Relaxed surfaces of AcCoNi4 (P-6m2)

Miller indices refer to the conventional cell with roughly a = 5.0 Å, c = 3.9 Å. A slab's termination, or an adsorbate's site, needn't be the most stable one. Unless it was free, the lattice is the bulk crystal's, which may come from another functional.

A (10-10) slab (3 Ac, 3 Co and 12 Ni atoms, net moment 8.5 μB), relaxed in PBEsol with the first 6 atoms held:
18
Lattice="3.9348 0 0 0 5.0012 0 0 0 27.3498" pbc="T T F"
Ni 1.967 0 12.24
Ac 0 2.501 12.231
Co 0 0 13.675
Ni 1.967 1.243 14.392
Ni 1.967 3.758 14.392
Ni 0 2.501 15.119
Ac 0 0 7.833
Ni 1.967 2.501 8.061
Co 0 2.501 9.374
Ni 1.967 1.225 10.052
Ni 1.967 3.776 10.052
Ni 0 0 10.718
Ac 0 0 16.55
Ni 1.967 2.501 16.612
Co 0 2.501 18.412
Ni 1.967 1.237 18.69
Ni 1.967 3.764 18.69
Ni 0 0 19.252

A (10-10) slab (3 Ac, 3 Co and 12 Ni atoms, net moment 8.4 μB), relaxed in PBEsol with the first 6 atoms held:
18
Lattice="3.9348 0 0 0 5.0012 0 0 0 27.3584" pbc="T T F"
Co 0 2.501 12.231
Ni 1.967 1.258 12.949
Ni 1.967 3.743 12.949
Ni 0 0 13.675
Ni 1.967 0 15.127
Ac 0 2.501 15.119
Co 0 0 8.03
Ni 1.967 1.218 8.665
Ni 1.967 3.783 8.665
Ni 0 2.501 8.945
Ac 0 0 10.791
Ni 1.967 2.501 10.758
Co 0 0 16.644
Ni 1.967 1.213 17.291
Ni 1.967 3.788 17.291
Ni 0 2.501 17.992
Ni 1.967 2.501 19.288
Ac 0 0 19.524

A (11-21) slab (10 Ac, 10 Co and 40 Ni atoms, net moment 28.4 μB), relaxed in PBEsol with the first 14 atoms held:
60
Lattice="6.3635 0 0 -0.9355 12.6926 0 0 0 26.3524" pbc="T T F"
Ni 4.17 2.049 12.121
Ni 3.703 8.396 12.121
Ni 2.193 0.912 13.183
Co 0 1.971 13.176
Ac 1.965 4.086 13.176
Ni 5.147 4.08 13.17
Ni 3.931 6.201 13.176
Ni 1.725 7.259 13.183
Co -0.468 8.317 13.176
Ac 1.498 10.432 13.176
Ni 4.679 10.426 13.17
Ni 3.463 12.548 13.176
Ni -0.228 6.135 14.231
Ni -0.696 12.482 14.231
Ni 6.067 0.27 8.209
Ac 3.825 2.253 8.596
Ac 3.502 8.643 8.704
Co 1.889 0.081 9.049
Ni 0.638 2.248 9.068
Ni 5.753 4.403 9.126
Ni 3.576 5.462 9.059
Co 1.443 6.561 9.121
Ni 0.29 8.662 9.071
Ni 5.423 10.778 9.073
Ni 3.201 11.86 9.052
Ni 1.676 4.304 9.932
Ni 1.308 10.632 9.984
Co 3.928 4.09 10.916
Ni 2.088 2.148 10.964
Ni 1.618 8.436 10.974
Co 3.504 10.472 10.95
Ni 3.185 0.002 11.073
Ac 6.348 0.027 11.132
Ni 6.125 3.144 11.099
Ni 2.722 6.314 11.092
Ac 5.864 6.36 11.107
Ni -0.688 9.488 11.094
Ac 3.944 8.14 15.22
Ni 1.179 1.841 15.252
Ac 4.431 1.814 15.255
Ni 4.157 5.008 15.26
Ni 0.727 8.155 15.267
Ni 3.672 11.349 15.272
Ni 0.022 4.098 15.421
Co 1.838 6.028 15.415
Ni -0.497 10.381 15.356
Co 1.38 12.438 15.414
Ni 2.245 3.854 16.434
Ni 1.678 10.214 16.356
Ni 2.458 1.548 17.226
Co 4.51 3.793 17.23
Ni 0.295 2.718 17.289
Ni 3.303 5.893 17.296
Ni 2.038 8.027 17.291
Ni -0.239 9.011 17.281
Co 3.864 10.039 17.292
Ni 2.712 12.136 17.295
Ac -0.522 12.191 17.641
Ac 0.111 5.927 17.774
Ni 4.238 7.893 18.153

A (11-20) slab (5 Ac, 5 Co and 20 Ni atoms, net moment 13.6 μB), relaxed in PBEsol:
30
Lattice="3.9348 0 0 0 8.6623 0 0 0 28.288" pbc="T T F"
Ni 1.967 2.012 8.103
Ac 0 4.303 8.972
Co 0 1.265 9.138
Ni 1.967 8.636 9.323
Ni 0 7.336 9.411
Ni 1.967 2.189 10.402
Ni 1.967 6.483 10.397
Co 0 5.723 11.444
Ni 1.967 4.354 11.537
Ni 0 2.99 11.566
Ac 0 0.048 11.773
Ni 1.967 2.235 12.887
Ni 1.967 6.468 12.869
Ni 1.967 0.04 14.144
Co 0 1.591 14.144
Ac 0 4.384 14.144
Ni 0 7.175 14.144
Ni 1.967 2.235 15.401
Ni 1.967 6.468 15.419
Ac 0 0.048 16.515
Ni 0 2.99 16.722
Ni 1.967 4.354 16.751
Co 0 5.723 16.844
Ni 1.967 2.189 17.886
Ni 1.967 6.483 17.891
Ni 0 7.336 18.877
Ni 1.967 8.636 18.965
Co 0 1.265 19.15
Ac 0 4.303 19.316
Ni 1.967 2.012 20.185

A (20-21) slab (6 Ac, 6 Co and 24 Ni atoms, net moment 16.8 μB), relaxed in PBEsol with the first 14 atoms held:
36
Lattice="5.0012 0 0 2.5006 8.9827 0 0 0 26.5509" pbc="T T F"
Ac 5.001 3.447 11.062
Ni 2.501 7.59 11.694
Ni 1.258 0.682 12.007
Ni 3.743 0.682 12.007
Ni 2.501 5.167 12.018
Co 2.501 2.751 12.327
Ac 5.001 6.894 12.959
Ni 5.001 2.055 13.592
Ni 1.258 4.129 13.904
Ni 3.743 4.129 13.904
Ni 2.501 8.614 13.915
Co 2.501 6.198 14.224
Ac 2.501 1.359 14.856
Ni 5.001 5.502 15.489
Ni 2.5 0.643 8.161
Ni 1.239 2.714 8.35
Ni 3.763 2.713 8.35
Ni 5.001 7.176 8.382
Co 5.001 4.81 8.637
Ac 2.5 8.845 8.914
Ni 2.501 4.346 9.464
Ni 2.501 1.796 10.195
Ni 3.753 6.23 10.157
Ni 6.249 6.229 10.157
Co 5.001 8.376 10.373
Ni 5.001 3.08 15.763
Ni 3.721 7.571 15.827
Ni 6.281 7.571 15.827
Co 5.001 0.634 16.176
Ac 2.501 4.792 16.856
Ni 2.501 0.034 17.364
Ni 1.245 2.093 17.616
Ni 3.756 2.092 17.616
Ni 5.001 6.579 17.612
Co 5.001 4.176 17.81
Ac 2.501 8.366 18.639

A (30-31) slab (8 Ac, 8 Co and 32 Ni atoms, net moment 22.3 μB), relaxed in PBEsol with the first 18 atoms held:
48
Lattice="5.0012 0 0 2.5006 12.5738 0 0 0 25.9571" pbc="T T F"
Ni 2.501 0.497 11.28
Ni 1.243 2.594 11.276
Ni 3.758 2.594 11.276
Co 5.001 4.689 11.28
Ac 2.501 8.88 11.28
Ni 5.001 10.724 11.966
Ac 0 0 12.636
Ni 2.501 4.191 12.636
Ni 3.758 6.288 12.632
Ni 6.244 6.288 12.632
Co 5.001 8.383 12.636
Ni 2.501 1.844 13.321
Ac 5.001 3.694 13.991
Ni 2.501 7.885 13.991
Ni 3.758 9.982 13.987
Ni 6.244 9.982 13.987
Co 5.001 12.077 13.991
Ni 2.501 5.538 14.677
Ni 2.501 12.129 8.129
Ac 2.501 1.333 8.494
Ni 3.745 7.742 8.689
Ni 6.258 7.742 8.689
Co 2.5 9.851 8.683
Ni 5.001 5.639 8.792
Ni 5.001 3.295 9.357
Ni 5.001 9.478 9.62
Ac 2.501 5.2 9.833
Co 5.002 0.993 9.956
Ni 3.764 11.462 9.973
Ni 6.238 11.463 9.973
Ni 5.001 7.085 10.662
Ac 5.001 7.386 15.333
Ni 1.278 1.085 15.364
Ni 3.724 1.084 15.364
Co 2.501 3.171 15.391
Ni 2.501 11.534 15.4
Ni 2.5 9.158 15.98
Ni 5.001 2.715 16.657
Ni 1.241 4.79 16.667
Ni 3.76 4.791 16.667
Ac 5.001 11.094 16.804
Co 2.5 6.755 17.094
Ni 5.001 0.387 17.291
Co 2.5 10.606 17.811
Ni 5.002 6.489 17.862
Ni 3.756 8.563 17.947
Ni 6.246 8.564 17.947
Ac 2.5 2.383 18.047
